Relaxed surfaces of CV2B2 (R-3m)

Miller indices refer to the conventional cell with roughly a = 3.0 Å, c = 16.2 Å. A slab's termination, or an adsorbate's site, needn't be the most stable one. Unless it was free, the lattice is the bulk crystal's, which may come from another functional.

A (01-15) slab (24 B, 12 C and 24 V atoms), relaxed in r2SCAN:
60
Lattice="5.9105 0 0 -1.4815 6.9573 0 0 0 25.3129" pbc="T T F"
B -0.002 2.267 7.332
B 2.954 2.267 7.332
C -0.004 5.396 7.555
C 2.952 5.396 7.555
B 1.476 1.638 7.705
B 4.431 1.638 7.705
V 1.475 3.992 7.711
V 4.43 3.992 7.711
V 1.473 6.835 7.8
V 4.429 6.835 7.8
B 1.477 0.667 9.279
B 4.432 0.667 9.279
V -0.002 2.367 9.619
V 2.954 2.367 9.619
C 1.475 3.84 9.626
C 4.43 3.84 9.626
V -0.004 5.34 9.715
V 2.951 5.34 9.715
B -0.001 0.092 9.95
B 2.955 0.092 9.95
B 1.473 6.028 11.337
B 4.429 6.028 11.337
V 1.477 0.811 11.58
V 4.432 0.811 11.58
C -0.002 2.255 11.641
C 2.953 2.255 11.641
V 1.475 3.68 11.687
V 4.43 3.68 11.687
B -0.004 5.461 11.978
B 2.951 5.461 11.978
B -0.004 4.426 13.335
B 2.952 4.426 13.335
V 1.473 6.206 13.626
V 4.428 6.206 13.626
C 1.476 0.675 13.671
C 4.431 0.675 13.671
V -0.003 2.118 13.733
V 2.952 2.118 13.733
B 1.474 3.858 13.976
B 4.429 3.858 13.976
B 1.474 2.838 15.363
B 4.43 2.838 15.363
V -0.004 4.546 15.598
V 2.951 4.546 15.598
V 1.475 0.562 15.694
V 4.43 0.562 15.694
C 1.472 6.046 15.687
C 4.428 6.046 15.687
B -0.003 2.262 16.034
B 2.952 2.262 16.034
V 1.474 3.052 17.513
V 4.429 3.052 17.513
B -0.002 1.292 17.608
B 2.953 1.292 17.608
V 1.473 5.894 17.602
V 4.428 5.894 17.602
C -0.004 4.491 17.758
C 2.951 4.491 17.758
B 1.475 0.662 17.981
B 4.431 0.662 17.981
